Relaxed structures: I-42d CuAlS2(110) on Fm-3m NaI(110)

3 cells of CuAlS2(110) on 4 of NaI(110), with [1-11] along [001]; the film is strained by −0.2% and −1.3% in the plane and +0.5% along its normal. The learned potential PET-MAD placed the film on the substrate, for up to three pairs of terminations. DFT then relaxed up to 6 Å on each side of the interface, with the rest of the substrate held and the rest of the film rigid, and the same atoms of each slab alone.

The interface (30 Al, 30 Cu, 32 I, 32 Na and 60 S atoms), relaxed in r2SCAN+rVV10:
184
Lattice="0 6.3809 0 -18.0479 0 0 0 0 50.4" pbc="T T F"
I -15.79 0.002 7.378
I -11.278 0.002 7.378
I -6.766 0.002 7.378
I -2.254 0.002 7.378
Na -15.794 3.196 7.637
Na -11.282 3.196 7.637
Na -6.771 3.196 7.637
Na -2.259 3.196 7.637
Na -18.043 0.003 9.568
Na -13.531 0.003 9.568
Na -9.019 0.003 9.568
Na -4.507 0.003 9.568
I -13.537 3.192 9.7
I -9.025 3.192 9.7
I -4.513 3.192 9.7
I -0.001 3.192 9.7
I -15.792 0 11.92
I -11.28 0 11.92
I -6.768 0 11.92
I -2.256 0 11.92
Na -15.792 3.19 11.92
Na -11.28 3.19 11.92
Na -6.768 3.19 11.92
Na -2.256 3.19 11.92
Na -13.536 0 14.176
Na -9.024 0 14.176
Na -4.512 0 14.176
Na 0 0 14.176
I -13.536 3.19 14.176
I -9.024 3.19 14.176
I -4.512 3.19 14.176
I 0 3.19 14.176
I -15.792 0 16.432
I -11.28 0 16.432
I -6.768 0 16.432
I -2.256 0 16.432
Na -15.792 3.19 16.432
Na -11.28 3.19 16.432
Na -6.768 3.19 16.432
Na -2.256 3.19 16.432
Na -9.041 0.085 18.644
I -13.533 3.131 18.614
I -9.042 3.264 18.567
Na -13.524 6.31 18.643
Na -0.024 0.021 18.707
Na -4.444 6.37 18.672
I -4.46 3.188 18.756
I -0.072 3.199 18.865
I -11.291 0.058 20.824
I -6.686 0.063 20.796
Na -6.913 3.239 20.786
I -15.803 6.263 20.826
Na -15.602 3.074 20.945
Na -11.262 3.245 20.944
Na -2.392 3.223 21.134
I -2.216 0.031 21.231
I -8.965 2.868 22.926
Na -8.99 6.08 22.893
Na -13.532 0.447 23.076
I -13.465 3.693 23.062
Na -4.691 0.556 23.188
Na -17.826 5.576 23.176
I -4.962 3.842 23.322
I -17.355 2.33 23.628
S -8.16 5.587 25.493
S -2.119 3.342 25.552
S -14.155 1.129 25.661
S -5.133 1.22 25.847
S -17.19 5.594 25.841
Al -16.313 1.297 25.904
Al -4.253 3.296 25.896
S -11.099 3.386 25.909
Cu -13.342 3.141 26.123
Cu -7.336 1.051 26.325
Cu -1.322 5.195 26.374
Al -10.042 5.225 26.497
Cu -7.553 4.673 27.499
Cu -1.463 2.564 27.567
S -5.211 4.461 27.594
S -11.249 0.238 27.718
Al -4.404 0.185 27.702
Cu -13.577 0.288 27.662
Al -10.453 2.329 27.744
S -17.202 2.391 27.662
Al -16.453 4.508 27.671
S -14.204 4.474 27.709
S -2.163 0.318 27.77
S -8.193 2.446 27.793
S -5.154 1.273 29.545
Cu -4.44 3.459 29.528
S -17.195 5.541 29.55
Cu -16.47 1.329 29.551
S -14.18 1.309 29.607
Al -7.394 1.333 29.59
Al -13.463 3.44 29.567
S -11.206 3.402 29.587
S -2.144 3.452 29.593
Cu -10.428 5.548 29.566
S -8.133 5.582 29.581
Al -1.396 5.577 29.576
S -2.137 0.25 31.426
S -8.153 2.377 31.426
S -14.169 4.504 31.426
Al -13.438 0.249 31.451
S -11.189 0.221 31.476
Cu -4.423 0.253 31.453
S -17.205 2.348 31.476
Cu -10.438 2.38 31.453
Al -1.406 2.376 31.451
Cu -16.454 4.507 31.453
Al -7.422 4.503 31.451
S -5.173 4.475 31.476
Al -16.446 1.313 33.33
S -14.197 1.286 33.304
Cu -7.429 1.319 33.323
Cu -13.445 3.446 33.323
Al -4.414 3.44 33.33
S -2.165 3.413 33.304
S -8.181 5.54 33.304
Al -10.43 5.567 33.33
Cu -1.413 5.573 33.323
S -5.143 1.314 33.354
S -11.159 3.441 33.354
S -17.175 5.568 33.354
Al -4.414 0.249 35.203
S -2.166 0.221 35.228
Cu -13.446 0.253 35.206
S -11.161 0.25 35.179
S -8.181 2.348 35.228
S -17.177 2.377 35.179
Al -10.43 2.376 35.203
Cu -1.415 2.38 35.206
Al -16.446 4.503 35.203
S -14.197 4.475 35.228
Cu -7.431 4.507 35.206
S -5.145 4.504 35.179
Cu -16.453 1.319 37.075
S -14.167 1.314 37.106
Al -7.422 1.313 37.082
S -5.173 1.286 37.056
Al -13.438 3.44 37.082
S -11.189 3.413 37.056
Cu -4.421 3.446 37.075
S -2.135 3.441 37.106
S -17.205 5.54 37.056
Cu -10.437 5.573 37.075
S -8.151 5.568 37.106
Al -1.406 5.567 37.082
S -2.137 0.269 38.94
S -8.153 2.396 38.94
S -14.169 4.522 38.94
S -11.18 0.215 38.961
Cu -4.427 0.248 38.99
Al -13.427 0.275 38.959
S -17.196 2.342 38.961
Cu -10.443 2.375 38.99
Al -1.395 2.402 38.959
Cu -16.459 4.502 38.99
Al -7.411 4.529 38.959
S -5.164 4.469 38.961
Al -16.465 1.273 40.837
S -14.207 1.378 40.759
Al -4.433 3.4 40.837
S -2.176 3.505 40.759
Al -10.449 5.527 40.837
S -8.191 5.632 40.759
S -5.247 1.306 40.851
S -11.263 3.433 40.851
S -17.279 5.56 40.851
Cu -7.642 1.522 41.03
Cu -13.658 3.648 41.03
Cu -1.626 5.776 41.03
Cu -1.25 2.031 42.128
Al -10.041 2.077 42.134
Al -16.057 4.204 42.134
Cu -7.266 4.158 42.128
Cu -13.282 6.285 42.128
Al -4.025 6.331 42.134
S -11.107 0.215 42.679
S -17.123 2.342 42.679
S -5.091 4.469 42.679
S -2.122 0.253 43.07
S -8.139 2.38 43.07
S -14.154 4.506 43.07

The strained slab of I-42d CuAlS2(110) alone (30 Al, 30 Cu and 60 S atoms), relaxed in r2SCAN+rVV10:
120
Lattice="0 6.3809 0 -18.0479 0 0 0 0 30.72" pbc="T T F"
S -14.138 1.289 6.537
S -2.106 3.416 6.537
S -8.122 5.543 6.537
S -5.087 1.261 6.927
S -11.103 3.388 6.927
S -17.119 5.515 6.927
Al -16.055 1.004 7.466
Cu -7.273 0.96 7.463
Cu -13.289 3.087 7.463
Al -4.023 3.131 7.466
Cu -1.257 5.214 7.463
Al -10.039 5.258 7.467
Cu -13.63 0.432 8.578
Cu -1.598 2.559 8.578
Cu -7.614 4.686 8.578
S -11.255 0.23 8.765
Al -4.429 0.2 8.777
Al -10.445 2.327 8.777
S -17.271 2.357 8.764
Al -16.461 4.454 8.777
S -5.239 4.484 8.764
S -2.171 0.292 8.862
S -8.187 2.419 8.862
S -14.203 4.546 8.862
Cu -16.461 1.302 10.636
Cu -4.429 3.429 10.636
Cu -10.445 5.556 10.636
S -14.162 1.312 10.681
Al -7.408 1.318 10.67
S -5.16 1.259 10.654
Al -13.424 3.445 10.67
S -11.176 3.386 10.654
S -2.13 3.438 10.681
S -17.192 5.513 10.654
S -8.146 5.566 10.681
Al -1.392 5.572 10.67
Al -13.434 0.234 12.544
Cu -4.418 0.237 12.547
S -2.133 0.235 12.52
Cu -10.434 2.365 12.547
S -8.149 2.362 12.52
Al -1.402 2.361 12.544
Cu -16.45 4.491 12.547
S -14.165 4.489 12.52
Al -7.418 4.488 12.544
S -11.185 0.206 12.569
S -17.201 2.333 12.569
S -5.169 4.46 12.569
Al -16.442 1.298 14.423
S -14.193 1.271 14.398
Cu -7.425 1.304 14.416
S -5.139 1.298 14.447
Cu -13.441 3.43 14.416
S -11.155 3.425 14.447
Al -4.41 3.425 14.423
S -2.161 3.398 14.398
S -8.177 5.525 14.398
S -17.171 5.552 14.447
Al -10.425 5.552 14.423
Cu -1.409 5.557 14.416
Cu -13.442 0.237 16.299
S -11.157 0.235 16.272
Al -4.41 0.234 16.297
S -2.161 0.206 16.321
S -8.177 2.333 16.321
S -17.173 2.362 16.272
Al -10.426 2.361 16.297
Cu -1.41 2.365 16.299
Al -16.442 4.488 16.297
S -14.193 4.46 16.321
Cu -7.426 4.491 16.299
S -5.141 4.489 16.272
S -5.169 1.271 18.15
S -11.185 3.398 18.15
S -17.201 5.525 18.15
Cu -16.449 1.304 18.168
S -14.163 1.298 18.2
Al -7.418 1.298 18.175
Al -13.434 3.425 18.175
Cu -4.417 3.43 18.168
S -2.131 3.425 18.2
Cu -10.433 5.557 18.168
S -8.147 5.552 18.2
Al -1.402 5.552 18.175
S -2.133 0.253 20.034
S -8.149 2.38 20.034
S -14.165 4.507 20.034
S -11.176 0.2 20.054
Cu -4.423 0.233 20.083
Al -13.423 0.259 20.052
S -17.192 2.327 20.054
Cu -10.438 2.36 20.083
Al -1.391 2.386 20.052
Cu -16.454 4.487 20.083
Al -7.407 4.513 20.052
S -5.16 4.454 20.054
Al -16.461 1.257 21.93
S -5.243 1.291 21.944
S -14.203 1.363 21.852
S -11.259 3.418 21.944
Al -4.429 3.384 21.93
S -2.171 3.49 21.852
S -17.275 5.545 21.944
Al -10.445 5.511 21.93
S -8.187 5.617 21.852
Cu -7.638 1.506 22.123
Cu -13.654 3.633 22.123
Cu -1.622 5.76 22.123
Cu -1.246 2.016 23.221
Al -10.037 2.062 23.227
Cu -7.262 4.143 23.221
Al -16.053 4.189 23.227
Cu -13.278 6.27 23.221
Al -4.021 6.315 23.227
S -11.103 0.2 23.772
S -17.119 2.327 23.772
S -5.087 4.454 23.772
S -2.118 0.237 24.163
S -8.134 2.364 24.163
S -14.15 4.491 24.163
